Relaxed structures from a DFT study of Si on Ga's site at the As core of the 90° Shockley partial in GaAs (F-43m)

They can include metastable forms and reference structures, such as a clean host or a free molecule. Learned potentials proposed many of the starting structures, and made any amorphous part.

The defect in the dipole's cell (As288Ga287Si, charge -1), relaxed in r2SCAN:
576
Lattice="19.6274 -19.6999 0.0151 21.968 19.6999 -0.0305 0 0 16.0337" pbc="T T T"
Ga 22.72 -15.996 0.011
As 22.622 -13.538 0.009
Ga 17.997 -12.711 0.01
Ga 24.902 -12.677 0.005
As 10.975 -10.266 0.016
As 17.968 -10.251 0.009
As 24.875 -10.234 0.007
Ga 20.287 -9.434 0.009
Ga 27.175 -9.433 0.002
As 20.326 -6.978 0.009
As 27.195 -6.989 0.017
Ga 29.479 -6.165 0.024
Ga 8.595 -6.119 0.015
Ga 15.699 -6.142 0.003
Ga 22.642 -6.15 0.008
As 8.503 -3.661 0.016
As 15.823 -3.685 0.001
As 22.74 -3.699 0.017
As 29.548 -3.735 0.023
Ga 3.814 -2.867 0.01
Ga 18.183 -2.871 0.009
Ga 25.047 -2.854 0.015
As 18.517 -0.427 0.009
As 25.309 -0.417 0.031
Ga 1.119 0.416 0.02
Ga 20.837 0.419 0
As 28.128 2.808 0.005
As 35.442 2.822 -0.01
As 21.136 2.867 0.007
As 14.355 3.002 -0.003
Ga 16.64 3.747 0.006
Ga 23.473 3.698 0.007
Ga 37.748 3.708 -0.019
As 30.59 6.065 0.012
As 16.71 6.182 0.008
As 23.582 6.156 0.004
Ga 32.922 6.937 -0.012
Ga 19.005 6.988 0.001
Ga 25.914 6.971 0.007
As 19.024 9.435 0
As 25.946 9.434 -0.002
Ga 14.43 10.209 0.015
Ga 21.323 10.262 -0.008
Ga 28.274 10.254 0.004
As 14.386 12.644 0.04
As 21.281 12.716 -0.016
As 28.247 12.72 -0.011
Ga 23.585 13.541 -0.017
Ga 18.858 16.799 -0.027
As 3.458 -0.415 0.077
Ga 7.908 0.397 0.059
Ga 30.541 3.557 0.05
Ga 31.853 -3.002 0.166
Ga 13.88 0.619 0.276
As 32.367 -0.615 0.593
Ga 11.638 0.611 1.308
As 34.674 -0.6 1.712
Ga 12.177 -6.054 1.944
As 12.237 -3.57 1.855
As 28.69 -0.45 1.945
As 10.965 2.934 1.9
As 16.983 -16.817 2.003
Ga 19.284 -15.985 2.013
As 19.169 -13.532 2.011
As 26.043 -13.505 1.992
Ga 14.462 -12.752 2.011
Ga 21.473 -12.714 2.012
As 14.462 -10.267 2.007
As 21.437 -10.259 2.011
As 28.304 -10.256 1.996
Ga 30.61 -9.499 2.003
Ga 9.814 -9.397 2.024
Ga 16.796 -9.437 2.015
Ga 23.737 -9.428 2.015
As 30.604 -7.076 1.995
As 16.838 -6.968 2.022
As 23.766 -6.978 2.014
As 9.828 -6.902 2.014
Ga 19.174 -6.155 2.017
Ga 26.066 -6.156 2.018
As 5.028 -3.672 2.023
As 19.29 -3.697 2.03
As 26.156 -3.708 2.01
Ga 35.101 -3.006 1.978
Ga 21.622 -2.86 2.022
Ga 28.459 -2.901 2.022
Ga 14.679 -2.81 1.986
As 21.886 -0.41 2.039
Ga 17.49 0.407 2.043
Ga 24.212 0.434 2.016
Ga 39.301 0.431 1.969
As 4.236 2.871 2
As 17.712 2.864 2.012
As 24.614 2.873 2.017
Ga 34.139 3.558 1.989
Ga 20.017 3.693 2.016
Ga 26.997 3.671 2.01
Ga 6.489 3.753 1.962
Ga 13.206 3.828 1.971
As 27.078 6.141 2.013
As 34.093 6.064 1.986
As 20.127 6.15 2.008
As 13.263 6.251 1.999
Ga 29.434 6.926 2.023
Ga 8.699 7.013 1.95
Ga 15.572 6.983 2.009
Ga 22.437 6.982 2.008
As 15.579 9.418 2.016
As 22.472 9.442 2.001
As 29.462 9.42 2.006
Ga 17.87 10.241 2.002
Ga 24.788 10.268 2.001
As 17.824 12.687 1.99
As 24.761 12.73 1.992
Ga 20.113 13.521 1.986
Ga 27.08 13.566 1.997
As 20.015 15.973 1.973
Ga 22.293 16.814 1.975
As 21.98 19.271 1.984
Ga 32.888 -6.287 2.091
Ga 7.347 -2.793 2.063
As 15.199 -0.398 2.068
Ga 4.653 0.423 2.066
As 31.689 2.749 2.102
As 32.854 -3.864 2.184
As 7.035 -0.338 2.205
Ga 30.967 0.372 2.34
As 11.749 -0.361 3.637
Ga 35.713 0.406 3.828
Ga 11.188 -2.752 3.915
As 38.1 -0.429 3.9
Ga 27.638 0.39 3.945
Ga 9.854 3.803 3.929
As 9.843 6.236 3.946
As 20.439 -16.824 4.016
Ga 22.729 -15.995 4.021
As 15.673 -13.545 4.01
As 22.616 -13.544 4.016
Ga 17.995 -12.72 4.013
Ga 24.906 -12.721 4.011
As 10.979 -10.268 4.022
As 17.969 -10.26 4.015
As 24.862 -10.274 4.013
Ga 27.154 -9.473 4.003
Ga 13.301 -9.392 4.004
Ga 20.287 -9.44 4.015
As 20.326 -6.983 4.018
As 27.156 -7.042 4.012
As 13.323 -6.902 3.984
Ga 29.462 -6.321 4.01
Ga 15.68 -6.112 4.026
Ga 22.636 -6.148 4.017
Ga 8.673 -6.005 4.025
As 29.452 -3.913 3.999
As 36.238 -3.761 3.998
As 22.753 -3.696 4.019
As 15.769 -3.645 4.04
As 8.699 -3.496 4.031
Ga 3.79 -2.88 4.016
Ga 18.15 -2.853 4.034
Ga 25.067 -2.865 4.013
As 3.451 -0.423 4.019
As 25.323 -0.416 4.012
Ga 1.136 0.42 3.997
As 28.137 2.822 4.037
As 35.414 2.85 3.974
As 14.277 2.878 3.963
As 21.142 2.871 4.023
As 7.571 2.999 3.992
Ga 16.576 3.679 4.008
Ga 23.477 3.707 4.018
Ga 37.748 3.695 3.968
As 16.679 6.133 4.01
As 23.591 6.168 4.013
Ga 32.935 6.935 4
Ga 12.133 7.023 4.006
Ga 18.979 6.959 4.009
Ga 25.925 6.988 4.012
As 19.009 9.412 4.003
As 12.126 9.451 4.011
As 25.968 9.458 4.004
Ga 14.438 10.196 4.026
Ga 21.308 10.247 4.004
Ga 28.302 10.295 4.002
As 21.267 12.703 3.993
As 28.307 12.781 3.994
Ga 16.685 13.491 4.001
Ga 23.571 13.529 3.993
As 23.463 15.984 3.981
Ga 18.856 16.82 3.963
As 18.483 -0.408 4.104
Ga 14.045 0.4 4.055
Ga 20.819 0.422 4.069
Ga 30.564 3.594 4.105
As 30.592 6.086 4.056
As 14.42 12.621 4.051
Ga 31.669 -3.041 4.186
Ga 8.07 0.61 4.292
As 31.143 -0.64 4.671
Ga 10.307 0.601 5.332
As 28.882 -0.61 5.796
As 34.811 -0.47 5.878
Ga 39.254 0.417 5.924
As 10.937 2.926 5.91
As 16.958 -16.826 6.008
Ga 19.268 -15.998 6.017
As 19.159 -13.541 6.021
As 26.041 -13.502 6.029
Ga 14.505 -12.706 6.015
Ga 21.466 -12.722 6.022
As 21.431 -10.265 6.022
As 28.306 -10.257 6.005
As 14.485 -10.236 6.005
Ga 30.605 -9.474 6.032
Ga 9.816 -9.398 6.026
Ga 16.816 -9.424 6.018
Ga 23.73 -9.437 6.014
As 16.858 -6.964 6.017
As 23.757 -6.988 6.022
As 30.601 -7.047 6.049
As 9.827 -6.905 6.027
Ga 19.193 -6.15 6.025
Ga 26.059 -6.185 6.012
Ga 12.173 -6.055 6.008
As 5.002 -3.702 6.012
As 19.316 -3.696 6.023
As 26.131 -3.743 6.024
As 12.224 -3.567 6.008
Ga 28.433 -3.008 5.985
Ga 21.653 -2.861 6.029
Ga 35.084 -2.931 5.982
Ga 7.307 -2.813 6.014
As 21.975 -0.415 6.044
Ga 24.299 0.435 6.038
As 4.232 2.877 6.014
As 17.687 2.863 6.023
As 24.617 2.881 6.027
Ga 13.225 3.723 5.979
Ga 20.007 3.687 6.021
Ga 26.982 3.684 6.021
Ga 34.23 3.677 6.018
Ga 6.495 3.756 6.022
As 20.119 6.147 6.016
As 34.153 6.145 6.002
As 13.249 6.176 6
As 27.077 6.151 6.021
Ga 8.704 7.004 5.967
Ga 15.554 6.952 6.015
Ga 22.433 6.975 6.015
Ga 29.421 6.966 6.036
As 15.575 9.39 6.023
As 22.468 9.434 6.008
As 29.456 9.445 6.015
Ga 17.867 10.223 6.006
Ga 24.784 10.255 6.007
As 17.83 12.669 5.998
As 24.75 12.714 5.997
Ga 20.112 13.529 5.995
Ga 27.067 13.542 5.993
As 20.013 15.986 5.972
Ga 22.294 16.825 5.981
As 21.982 19.285 5.964
Ga 32.901 -6.288 6.062
As 32.875 -3.862 6.108
Ga 14.633 -2.781 6.065
As 6.752 -0.402 6.096
Ga 4.474 0.413 6.056
Ga 17.302 0.419 6.097
As 31.906 2.811 6.109
As 14.911 -0.329 6.21
Ga 32.556 0.416 6.337
As 10.197 -0.387 7.64
Ga 10.812 -2.776 7.915
Ga 35.919 0.372 7.882
Ga 9.869 3.772 7.93
As 20.429 -16.825 8.025
Ga 22.719 -15.996 8.027
As 15.679 -13.534 8.024
As 22.622 -13.537 8.026
Ga 17.999 -12.71 8.028
Ga 24.902 -12.677 8.019
As 10.981 -10.255 8.033
As 17.973 -10.248 8.028
As 24.876 -10.233 8.021
Ga 13.313 -9.417 8.014
Ga 20.293 -9.429 8.029
Ga 27.176 -9.432 8.004
As 20.339 -6.971 8.036
As 27.198 -6.986 8.018
As 13.355 -6.943 7.992
Ga 29.487 -6.171 8.039
Ga 8.595 -6.119 8.032
Ga 15.704 -6.138 8.022
Ga 22.659 -6.141 8.036
As 36.241 -3.791 7.967
As 8.502 -3.661 8.034
As 15.829 -3.682 8.019
As 22.775 -3.685 8.037
As 29.566 -3.732 8.03
Ga 3.812 -2.867 8.028
Ga 18.19 -2.866 8.031
Ga 25.098 -2.851 8.032
As 18.531 -0.422 8.034
As 25.509 -0.415 7.976
As 38.228 -0.437 7.959
Ga 1.111 0.415 8.036
Ga 20.858 0.419 8.032
Ga 27.917 0.392 7.989
As 28.191 2.842 8.002
As 35.443 2.817 8.004
As 7.626 2.881 8.002
As 21.141 2.87 8.028
As 14.353 3.004 8.013
Ga 23.477 3.701 8.032
Ga 37.749 3.704 7.996
Ga 16.636 3.751 8.025
As 30.602 6.102 8.029
As 9.837 6.208 7.966
As 16.708 6.186 8.024
As 23.583 6.158 8.024
Ga 12.129 6.998 8.005
Ga 19.002 6.992 8.019
Ga 25.917 6.966 8.028
Ga 32.939 6.953 8.008
As 12.122 9.439 8.02
As 19.022 9.439 8.015
As 25.948 9.431 8.016
Ga 14.436 10.187 8.027
Ga 21.32 10.265 8.01
Ga 28.274 10.255 8.022
As 21.28 12.719 8
As 28.246 12.721 8.007
Ga 16.679 13.469 7.997
Ga 23.583 13.544 8
As 23.476 15.999 7.989
Ga 18.86 16.801 7.977
As 3.452 -0.415 8.094
Ga 7.908 0.397 8.077
Ga 30.594 3.614 8.072
As 14.397 12.614 8.051
Ga 31.884 -3.016 8.157
Ga 13.874 0.622 8.295
As 32.443 -0.633 8.568
Ga 11.634 0.611 9.327
As 34.706 -0.617 9.755
As 12.237 -3.569 9.871
As 10.963 2.934 9.917
As 16.979 -16.818 10.022
Ga 19.282 -15.984 10.03
As 19.172 -13.53 10.03
As 26.042 -13.502 10.009
Ga 14.47 -12.744 10.029
Ga 21.477 -12.709 10.029
As 14.469 -10.26 10.025
As 21.448 -10.252 10.03
As 28.299 -10.257 10.005
Ga 30.597 -9.501 10.05
Ga 9.816 -9.395 10.043
Ga 16.802 -9.43 10.033
Ga 23.75 -9.419 10.029
As 16.845 -6.961 10.04
As 23.8 -6.967 10.045
As 9.828 -6.901 10.031
Ga 12.177 -6.052 9.961
Ga 19.183 -6.147 10.038
Ga 26.102 -6.126 10.014
As 5.026 -3.672 10.04
As 19.311 -3.688 10.045
As 26.196 -3.684 10.043
Ga 35.136 -3.022 9.986
Ga 14.679 -2.809 10.001
Ga 21.651 -2.85 10.039
As 21.988 -0.406 10.031
Ga 24.364 0.418 10.013
Ga 39.279 0.427 9.982
As 4.236 2.873 10.016
As 17.712 2.868 10.028
As 24.645 2.869 10.025
Ga 27.027 3.648 10.046
Ga 34.153 3.572 10.008
Ga 20.017 3.697 10.032
Ga 6.488 3.755 9.98
Ga 13.206 3.821 9.991
As 27.092 6.125 10.025
As 34.106 6.075 10.004
As 13.268 6.241 10.021
As 20.126 6.154 10.023
Ga 8.7 7.007 9.967
Ga 15.575 6.982 10.03
Ga 22.437 6.984 10.026
As 15.583 9.416 10.035
As 22.472 9.443 10.017
As 29.464 9.424 10.025
Ga 17.873 10.242 10.02
Ga 24.788 10.268 10.018
As 17.831 12.688 10.009
As 24.76 12.73 10.008
Ga 20.117 13.526 10.004
Ga 27.079 13.566 10.014
As 20.008 15.977 9.987
Ga 22.287 16.817 9.991
As 21.967 19.274 9.998
As 30.571 -7.041 10.089
Ga 32.915 -6.324 10.101
As 32.911 -3.93 10.137
Ga 28.515 -2.906 10.051
Ga 7.345 -2.793 10.08
As 28.852 -0.458 10.058
As 15.199 -0.398 10.081
Ga 4.65 0.423 10.083
Ga 17.489 0.41 10.057
As 31.721 2.788 10.108
Ga 29.44 6.932 10.05
As 7.033 -0.338 10.222
Ga 31.182 0.386 10.343
As 11.748 -0.362 11.654
Ga 11.187 -2.752 11.932
As 38.101 -0.429 11.931
Ga 35.71 0.398 11.874
Ga 9.854 3.801 11.946
As 20.442 -16.818 12.033
Ga 22.733 -15.986 12.038
As 15.675 -13.547 12.029
As 22.627 -13.53 12.034
Ga 17.996 -12.718 12.032
Ga 24.919 -12.701 12.029
As 10.981 -10.267 12.04
As 17.974 -10.258 12.032
As 24.886 -10.243 12.032
Ga 27.193 -9.463 12.023
Ga 13.302 -9.391 12.021
Ga 20.293 -9.435 12.033
As 20.338 -6.978 12.035
As 27.232 -6.993 12.038
As 13.323 -6.9 12
Si 29.474 -6.225 12.044
Ga 15.679 -6.109 12.041
Ga 22.651 -6.137 12.037
Ga 8.672 -6.006 12.042
As 36.241 -3.765 12.026
As 22.775 -3.687 12.037
As 8.698 -3.496 12.047
Ga 3.786 -2.879 12.032
Ga 18.155 -2.849 12.042
As 3.446 -0.422 12.034
As 25.42 -0.411 12.045
Ga 1.13 0.424 12.011
As 35.409 2.845 11.999
As 14.28 2.871 11.978
As 21.152 2.87 12.03
As 7.57 3 12.009
Ga 16.577 3.68 12.025
Ga 23.491 3.695 12.031
Ga 37.741 3.691 11.99
As 16.681 6.135 12.031
As 9.844 6.235 11.963
As 23.596 6.16 12.023
Ga 32.937 6.935 12.018
Ga 12.136 7.011 12.023
Ga 18.982 6.96 12.026
Ga 25.931 6.979 12.024
As 12.138 9.441 12.029
As 19.011 9.413 12.02
As 25.97 9.452 12.016
Ga 21.31 10.249 12.02
Ga 28.302 10.293 12.022
As 21.27 12.705 12.01
As 28.306 12.78 12.012
Ga 16.697 13.491 12.02
Ga 23.572 13.531 12.009
As 23.458 15.986 11.998
Ga 18.856 16.821 11.985
As 29.533 -3.868 12.073
As 15.773 -3.642 12.052
Ga 31.843 -3.032 12.124
Ga 25.091 -2.847 12.051
As 18.506 -0.406 12.1
Ga 27.789 0.341 12.14
Ga 14.045 0.396 12.069
Ga 20.853 0.419 12.05
As 28.16 2.807 12.069
Ga 30.569 3.584 12.127
As 30.599 6.081 12.075
Ga 14.451 10.192 12.05
As 14.431 12.617 12.076
Ga 8.07 0.61 12.308
As 31.459 -0.707 12.432
Ga 10.307 0.6 13.349
Ga 39.26 0.416 13.949
As 10.938 2.925 13.927
As 16.958 -16.826 14.028
Ga 19.268 -15.996 14.035
As 19.163 -13.538 14.038
As 26.042 -13.499 14.046
Ga 14.497 -12.715 14.031
Ga 21.47 -12.717 14.039
As 21.439 -10.259 14.038
As 28.305 -10.258 14.032
As 14.48 -10.243 14.021
Ga 30.597 -9.476 14.024
Ga 9.815 -9.4 14.043
Ga 16.811 -9.427 14.033
Ga 23.74 -9.426 14.035
As 16.853 -6.967 14.03
As 23.786 -6.976 14.032
As 30.576 -7.016 14.006
As 9.826 -6.907 14.043
Ga 19.186 -6.152 14.035
Ga 12.172 -6.056 14.025
As 5.001 -3.702 14.027
As 19.309 -3.698 14.033
As 12.224 -3.568 14.024
Ga 21.644 -2.861 14.037
Ga 35.101 -2.927 14.022
Ga 7.306 -2.814 14.03
As 34.856 -0.472 13.951
As 21.959 -0.417 14.042
Ga 24.281 0.425 14.033
As 4.232 2.879 14.03
As 17.691 2.861 14.035
As 24.621 2.873 14.04
Ga 13.228 3.714 13.993
Ga 20.011 3.682 14.03
Ga 26.99 3.686 14.046
Ga 34.205 3.658 14.039
Ga 6.495 3.758 14.038
As 20.122 6.143 14.03
As 34.145 6.13 14.02
As 13.256 6.165 14.013
As 27.075 6.152 14.036
Ga 8.707 6.999 13.985
Ga 15.557 6.955 14.036
Ga 22.437 6.971 14.027
As 22.469 9.43 14.022
As 29.457 9.439 14.033
Ga 17.872 10.223 14.025
Ga 24.786 10.253 14.02
As 17.838 12.668 14.017
As 24.751 12.713 14.011
Ga 20.117 13.531 14.013
Ga 27.067 13.542 14.009
As 20.011 15.987 13.996
Ga 22.292 16.827 14.001
As 21.987 19.287 13.985
Ga 32.911 -6.253 14.071
Ga 26.085 -6.137 14.062
As 32.884 -3.841 14.148
As 26.168 -3.706 14.058
Ga 14.634 -2.782 14.079
Ga 28.448 -2.84 14.062
As 28.985 -0.482 14.085
As 6.752 -0.402 14.112
Ga 4.473 0.414 14.07
Ga 17.311 0.417 14.097
As 31.888 2.766 14.126
Ga 29.422 6.956 14.054
As 15.578 9.396 14.052
As 14.918 -0.331 14.22
Ga 32.56 0.362 14.278
As 10.198 -0.387 15.656
Ga 10.813 -2.777 15.931
Ga 27.653 0.352 15.914
Ga 35.954 0.39 15.916
Ga 9.87 3.772 15.946
As 20.431 -16.825 16.042
As 15.677 -13.533 16.04
Ga 13.307 -9.425 16.029
As 13.351 -6.949 16.007
As 36.238 -3.791 16.008
As 38.248 -0.438 15.993
As 7.627 2.881 16.018
As 9.839 6.208 15.984
Ga 12.131 6.997 16.004
As 12.124 9.437 16.01
Ga 16.677 13.472 16.008
As 23.479 15.997 16.005
